Relaxed structures: I-42d CuInTe2(103) on R-3m CuInO2(11-20)

1 cell of CuInTe2(103) on 2 of CuInO2(11-20), with [010] along [1-10-1]; the film is strained by +0.0% and −4.8% in the plane and +2.2% along its normal. The learned potential PET-MAD placed the film on the substrate, for up to three pairs of terminations. DFT then relaxed up to 6 Å on each side of the interface, with the rest of the substrate held and the rest of the film rigid, and the same atoms of each slab alone.

The interface (42 Cu, 42 In, 56 O and 28 Te atoms), relaxed in r2SCAN+rVV10:
168
Lattice="1.9048 5.786 0 -9.5242 5.786 0 0 0 60.48" pbc="T T F"
O -6.49 3.952 6.872
O -0.775 3.952 6.872
O -6.843 7.596 6.883
O -1.129 7.596 6.883
Cu -6.668 5.774 7.001
Cu -0.953 5.774 7.001
In -8.572 8.666 6.968
In -2.858 8.666 6.968
In -1.905 2.888 8.399
In -5.714 8.674 8.399
O -0.039 1.803 8.544
O -3.771 3.97 8.539
O -3.849 7.589 8.544
O -7.581 9.756 8.539
Cu -3.812 5.779 8.615
Cu 1.902 5.779 8.615
O -2.855 1.829 10.122
O -0.954 3.953 10.119
Cu -6.662 5.783 10.111
Cu -0.948 5.783 10.111
O -6.664 7.615 10.122
O -4.763 9.739 10.119
In -8.571 8.677 10.151
In -2.857 8.677 10.151
Cu 0 0 11.767
O 0 1.831 11.767
In -1.905 2.893 11.767
O -3.81 3.955 11.767
Cu -3.81 5.786 11.767
O -3.81 7.617 11.767
In -5.715 8.679 11.767
O -7.619 9.741 11.767
O -2.857 1.831 13.416
In -4.762 2.893 13.416
In 0.952 2.893 13.416
O -0.952 3.955 13.416
Cu -6.667 5.786 13.416
Cu -0.952 5.786 13.416
O -6.667 7.617 13.416
O -4.762 9.741 13.416
Cu 0 0 15.066
O 0 1.831 15.066
In -1.905 2.893 15.066
O -3.81 3.955 15.066
Cu -3.81 5.786 15.066
O -3.81 7.617 15.066
In -5.715 8.679 15.066
O -7.619 9.741 15.066
O -2.857 1.831 16.716
In -4.762 2.893 16.716
In 0.952 2.893 16.716
O -0.952 3.955 16.716
Cu -6.667 5.786 16.716
Cu -0.952 5.786 16.716
O -6.667 7.617 16.716
O -4.762 9.741 16.716
Cu 0 0 18.365
O 0 1.831 18.365
In -1.905 2.893 18.365
O -3.81 3.955 18.365
Cu -3.81 5.786 18.365
O -3.81 7.617 18.365
In -5.715 8.679 18.365
O -7.619 9.741 18.365
O -2.857 1.831 20.015
In -4.762 2.893 20.015
In 0.952 2.893 20.015
O -0.952 3.955 20.015
Cu -6.667 5.786 20.015
Cu -0.952 5.786 20.015
O -6.667 7.617 20.015
O -4.762 9.741 20.015
Cu 0 0 21.665
O 0 1.831 21.665
In -1.905 2.893 21.665
O -3.81 3.955 21.665
Cu -3.81 5.786 21.665
O -3.81 7.617 21.665
In -5.715 8.679 21.665
O -7.619 9.741 21.665
O -2.857 1.831 23.314
In -4.762 2.893 23.314
In 0.952 2.893 23.314
O -0.952 3.955 23.314
Cu -6.667 5.786 23.314
Cu -0.952 5.786 23.314
O -6.667 7.617 23.314
O -4.762 9.741 23.314
O -3.797 3.953 24.903
In -5.721 8.697 24.941
O -7.638 9.756 24.946
O 0 1.836 24.986
In -1.908 2.91 24.967
Cu -3.823 5.785 24.972
Cu 1.881 5.795 24.967
O -3.812 7.615 24.958
O -6.644 4.074 26.446
Cu -6.57 5.897 26.45
In -4.778 2.905 26.619
O -0.887 4.01 26.58
Cu -0.854 5.832 26.577
O -6.644 7.711 26.644
In -8.566 8.689 26.646
O -2.814 1.858 26.666
O -3.706 4.165 27.844
Cu -3.903 5.955 27.849
In -1.944 3.11 28.226
Cu 1.683 5.811 28.231
O -3.973 7.739 28.212
In -5.649 8.985 28.193
O -7.601 9.802 28.199
O -0.14 1.857 28.283
Cu -8.212 7.374 29.607
Te -6.446 5.527 29.703
Cu -3.966 6.119 30.303
Te -2.119 4.393 30.728
In 0.571 5.401 30.671
Te -7.749 8.818 31.623
In -5.208 9.938 32.01
Te -3.372 7.839 32.128
Cu -2.977 3.066 32.773
Te -1.37 1.15 33.152
Cu -8.573 7.695 33.748
Te -7.041 5.745 34.291
In -4.383 6.644 34.47
Te -2.901 4.35 34.993
In -0.382 5.506 35.392
Te -8.158 9.177 35.754
Cu -5.875 10.179 36.3
Te -4.226 8.309 36.739
Cu -3.736 3.292 37.167
Te -0.446 7.034 37.745
In 0.27 2.169 38.032
Te -7.739 5.686 38.512
In -5.22 6.842 38.911
Te -3.472 4.726 39.273
Cu -1.189 5.729 39.819
Te 0.46 3.86 40.258
Cu -6.67 10.414 40.686
Te -5.284 8.37 41.264
In -4.568 3.505 41.551
Te -1.148 7.022 42.031
In -0.534 2.392 42.43
Te -8.31 6.062 42.791
Cu -6.027 7.065 43.338
Te -4.378 5.195 43.777
Cu -1.984 5.964 44.205
Te -0.598 3.92 44.782
In -7.502 10.627 45.07
Te -5.986 8.358 45.55
In -5.372 3.728 45.949
Te -1.719 7.398 46.31
Cu -1.341 2.615 46.857
Te -9.216 6.531 47.296
Cu -6.822 7.3 47.724
Te -5.387 5.265 48.312
In -2.758 6.191 48.586
Te -1.303 3.873 49.078
In 1.172 5.076 49.492
Te -6.411 8.841 49.736
Cu -6.071 4.095 50.528
Te -2.526 7.868 50.811
Cu -2.002 2.902 51.4
In -7.541 6.949 51.394
Te -0.667 0.678 51.906
In -3.263 5.721 52.441
Te -5.98 5.23 52.854
Te -1.56 4.09 53.617

The strained slab of I-42d CuInTe2(103) alone (14 Cu, 14 In and 28 Te atoms), relaxed in r2SCAN+rVV10:
56
Lattice="1.9048 5.786 0 -9.5242 5.786 0 0 0 38.4" pbc="T T F"
Te -6.099 4.983 6.985
Te -2.441 4.144 8.105
Cu -6.586 7.026 8.136
Cu -4.214 5.968 8.402
In -0.133 4.878 9.229
Te -7.521 8.868 9.424
In -6.863 4.29 9.566
Te -3.392 7.77 9.99
Cu -2.95 3.146 10.415
Te -1.36 1.168 10.967
Cu -8.465 7.65 11.47
Te -7.017 5.649 12.02
In -4.405 6.581 12.297
Te -2.89 4.292 12.77
In -0.372 5.448 13.17
Te -8.147 9.119 13.531
Cu -5.864 10.122 14.077
Te -4.215 8.252 14.517
Cu -3.726 3.234 14.944
Te -0.435 6.977 15.522
In 0.281 2.111 15.81
Te -7.728 5.628 16.289
In -5.21 6.784 16.689
Te -3.461 4.669 17.05
Cu -1.178 5.672 17.596
Te 0.471 3.802 18.036
Cu -6.659 10.356 18.463
Te -5.273 8.312 19.041
In -4.558 3.447 19.329
Te -1.137 6.964 19.808
In -0.523 2.334 20.208
Te -8.299 6.005 20.569
Cu -6.016 7.007 21.115
Te -4.367 5.138 21.555
Cu -1.973 5.906 21.982
Te -0.587 3.862 22.56
In -7.491 10.569 22.848
Te -5.975 8.3 23.327
In -5.361 3.67 23.727
Te -1.708 7.341 24.088
Cu -1.33 2.557 24.634
Te -9.205 6.473 25.073
Cu -6.811 7.242 25.501
Te -5.376 5.207 26.089
In -2.748 6.133 26.363
Te -1.293 3.815 26.856
In 1.182 5.018 27.27
Te -6.4 8.783 27.514
Cu -6.06 4.037 28.305
Te -2.515 7.81 28.588
Cu -1.991 2.844 29.177
In -7.53 6.891 29.171
Te -0.656 0.62 29.683
In -3.253 5.663 30.219
Te -5.969 5.172 30.632
Te -1.549 4.032 31.395

The interface (42 Cu, 42 In, 56 O and 28 Te atoms), relaxed in r2SCAN+rVV10:
168
Lattice="1.9048 5.786 0 -9.5242 5.786 0 0 0 60.48" pbc="T T F"
O -6.49 3.952 6.772
O -0.775 3.952 6.772
O -6.843 7.596 6.783
O -1.129 7.596 6.783
Cu -6.668 5.774 6.901
Cu -0.953 5.774 6.901
In -8.572 8.666 6.868
In -2.858 8.666 6.868
In -1.905 2.888 8.299
In -5.714 8.674 8.299
O -0.039 1.803 8.444
O -3.771 3.97 8.439
O -3.849 7.589 8.444
O -7.581 9.756 8.439
Cu -3.812 5.779 8.515
Cu 1.902 5.779 8.515
O -2.855 1.829 10.022
O -0.954 3.953 10.019
Cu -6.662 5.783 10.011
Cu -0.948 5.783 10.011
O -6.664 7.615 10.022
O -4.763 9.739 10.019
In -8.571 8.677 10.051
In -2.857 8.677 10.051
Cu 0 0 11.667
O 0 1.831 11.667
In -1.905 2.893 11.667
O -3.81 3.955 11.667
Cu -3.81 5.786 11.667
O -3.81 7.617 11.667
In -5.715 8.679 11.667
O -7.619 9.741 11.667
O -2.857 1.831 13.316
In -4.762 2.893 13.316
In 0.952 2.893 13.316
O -0.952 3.955 13.316
Cu -6.667 5.786 13.316
Cu -0.952 5.786 13.316
O -6.667 7.617 13.316
O -4.762 9.741 13.316
Cu 0 0 14.966
O 0 1.831 14.966
In -1.905 2.893 14.966
O -3.81 3.955 14.966
Cu -3.81 5.786 14.966
O -3.81 7.617 14.966
In -5.715 8.679 14.966
O -7.619 9.741 14.966
O -2.857 1.831 16.616
In -4.762 2.893 16.616
In 0.952 2.893 16.616
O -0.952 3.955 16.616
Cu -6.667 5.786 16.616
Cu -0.952 5.786 16.616
O -6.667 7.617 16.616
O -4.762 9.741 16.616
Cu 0 0 18.265
O 0 1.831 18.265
In -1.905 2.893 18.265
O -3.81 3.955 18.265
Cu -3.81 5.786 18.265
O -3.81 7.617 18.265
In -5.715 8.679 18.265
O -7.619 9.741 18.265
O -2.857 1.831 19.915
In -4.762 2.893 19.915
In 0.952 2.893 19.915
O -0.952 3.955 19.915
Cu -6.667 5.786 19.915
Cu -0.952 5.786 19.915
O -6.667 7.617 19.915
O -4.762 9.741 19.915
Cu 0 0 21.565
O 0 1.831 21.565
In -1.905 2.893 21.565
O -3.81 3.955 21.565
Cu -3.81 5.786 21.565
O -3.81 7.617 21.565
In -5.715 8.679 21.565
O -7.619 9.741 21.565
O -2.857 1.831 23.214
In -4.762 2.893 23.214
In 0.952 2.893 23.214
O -0.952 3.955 23.214
Cu -6.667 5.786 23.214
Cu -0.952 5.786 23.214
O -6.667 7.617 23.214
O -4.762 9.741 23.214
In -1.897 2.899 24.849
O -3.799 3.966 24.797
Cu -3.831 5.794 24.829
Cu -0.015 0.013 24.861
O 0.016 1.838 24.886
O -3.829 7.621 24.86
In -5.737 8.717 24.857
O -7.645 9.757 24.854
O -0.91 4.033 26.425
O -6.618 4.082 26.367
Cu -0.926 5.846 26.398
Cu -6.532 5.919 26.401
O -2.866 1.866 26.51
In -4.781 2.918 26.502
In 0.955 2.913 26.592
O -6.618 7.745 26.596
Cu -3.897 5.903 27.43
O -3.745 4.123 27.828
O -7.593 9.928 28.042
Cu -0.164 0.138 28.093
O -0.211 1.921 28.119
In -1.938 3.101 28.064
O -3.969 7.667 28.126
In -5.651 9.045 28.138
Te -6.597 5.526 29.733
In -3.903 6.335 29.949
In 0.951 5.293 30.509
Te -1.807 4.42 30.556
Te -7.154 8.799 31.178
Cu -5.001 9.969 31.869
Te -3.22 8.166 32.031
Cu -2.694 3.038 32.562
Te -1.304 0.972 32.998
In -8.27 7.725 33.473
Te -6.652 5.527 33.973
In -4.114 6.694 34.253
Te -2.402 4.519 34.637
Cu -0.104 5.536 35.198
Te -7.979 9.452 35.637
Cu -5.585 10.221 36.065
Te -4.2 8.177 36.643
In -3.484 3.312 36.931
Te -0.063 6.829 37.41
In 0.55 2.199 37.809
Te -7.225 5.869 38.17
Cu -4.942 6.872 38.717
Te -3.293 5.002 39.156
Cu -0.899 5.771 39.584
Te 0.487 3.727 40.162
In -6.417 10.434 40.449
Te -4.901 8.165 40.929
In -4.287 3.535 41.329
Te -0.634 7.205 41.69
Cu -0.256 2.422 42.236
Te -8.131 6.338 42.675
Cu -5.737 7.107 43.103
Te -4.351 5.063 43.681
In -1.731 5.984 43.968
Te -0.215 3.715 44.448
In -7.221 10.657 44.847
Te -5.472 8.541 45.208
Cu -5.094 3.758 45.755
Te -1.54 7.674 46.194
Cu -1.051 2.657 46.622
Te -9.19 6.399 47.199
In -6.569 7.32 47.487
Te -5.053 5.051 47.967
In -2.531 6.225 48.363
Te -0.807 4.081 48.714
Cu 1.508 4.988 49.204
Te -6.284 8.979 49.743
Cu -5.815 4.212 50.343
Te -2.51 7.767 50.687
In -1.788 2.982 51.113
Te -0.268 0.636 51.313
In -6.988 6.768 51.299
Cu -2.864 5.866 52.305
Cu -0.307 5.48 52.517
Te -5.34 5.192 52.695
Te -1.843 4.017 53.698

The strained slab of I-42d CuInTe2(103) alone (14 Cu, 14 In and 28 Te atoms), relaxed in r2SCAN+rVV10:
56
Lattice="1.9048 5.786 0 -9.5242 5.786 0 0 0 38.4" pbc="T T F"
Te -6.245 5.431 7.033
Te -1.888 4.092 7.836
In -3.921 5.965 8.141
Te -7.162 8.893 8.719
In 0.388 4.95 9.112
Cu -6.812 4.284 9.232
Te -3.257 8.125 9.783
Cu -2.732 3.203 10.106
Te -1.321 1.21 10.919
In -8.097 7.727 11.087
Te -6.656 5.422 11.565
In -4.171 6.668 11.995
Te -2.414 4.538 12.32
Cu -0.099 5.522 12.893
Te -7.974 9.438 13.333
Cu -5.58 10.207 13.761
Te -4.194 8.163 14.338
In -3.478 3.297 14.626
Te -0.058 6.814 15.106
In 0.556 2.184 15.505
Te -7.22 5.855 15.866
Cu -4.937 6.858 16.412
Te -3.288 4.988 16.852
Cu -0.893 5.757 17.28
Te 0.492 3.713 17.857
In -6.411 10.419 18.145
Te -4.896 8.15 18.625
In -4.282 3.52 19.024
Te -0.629 7.191 19.385
Cu -0.251 2.408 19.931
Te -8.126 6.324 20.371
Cu -5.731 7.093 20.799
Te -4.346 5.049 21.376
In -1.725 5.969 21.664
Te -0.21 3.7 22.143
In -7.215 10.642 22.543
Te -5.467 8.527 22.904
Cu -5.089 3.744 23.45
Te -1.535 7.66 23.89
Cu -1.045 2.643 24.318
Te -9.184 6.385 24.895
In -6.563 7.305 25.183
Te -5.048 5.036 25.662
In -2.525 6.21 26.059
Te -0.802 4.067 26.409
Cu 1.513 4.974 26.899
Te -6.278 8.964 27.439
Cu -5.81 4.198 28.039
Te -2.505 7.753 28.382
In -1.782 2.968 28.809
Te -0.263 0.622 29.009
In -6.982 6.754 28.995
Cu -2.858 5.852 30.001
Cu -0.302 5.466 30.213
Te -5.334 5.178 30.391
Te -1.838 4.003 31.393
